Relaxed surfaces of HfZrC2 (P4/mmm)

Miller indices refer to the conventional cell with roughly a = 3.3 Å, c = 4.6 Å. A slab's termination, or an adsorbate's site, needn't be the most stable one. Unless it was free, the lattice is the bulk crystal's, which may come from another functional.

A (001) slab (6 C, 3 Hf and 3 Zr atoms), relaxed in PBEsol with the first 4 atoms held:
12
Lattice="3.2794 0 0 0 3.2794 0 0 0 26.5957" pbc="T T F"
C 0 0 12.138
Zr 1.64 1.64 12.138
Hf 0 0 14.457
C 1.64 1.64 14.457
C 0 0 7.517
Zr 1.64 1.64 7.584
Hf 0 0 9.844
C 1.64 1.64 9.804
Zr 1.64 1.64 16.75
C 0 0 16.792
Hf 0 0 19.001
C 1.64 1.64 19.104

A (110) slab (14 C, 7 Hf and 7 Zr atoms), relaxed in PBEsol:
28
Lattice="4.6383 0 0 0 4.6378 0 0 0 28.9133" pbc="T T F"
C 2.319 0 7.482
C 0 2.319 7.514
Hf 0 0 7.604
Zr 2.319 2.319 7.56
C 0 0 9.805
Zr 2.319 0 9.841
Hf 0 2.319 9.843
C 2.319 2.319 9.793
Hf 0 0 12.147
C 2.319 0 12.125
C 0 2.319 12.13
Zr 2.319 2.319 12.142
C 0 0 14.457
Zr 2.319 0 14.457
Hf 0 2.319 14.457
C 2.319 2.319 14.457
Hf 0 0 16.767
C 2.319 0 16.788
C 0 2.319 16.784
Zr 2.319 2.319 16.772
C 0 0 19.108
Zr 2.319 0 19.073
Hf 0 2.319 19.07
C 2.319 2.319 19.12
Hf 0 0 21.309
C 2.319 0 21.431
C 0 2.319 21.4
Zr 2.319 2.319 21.354
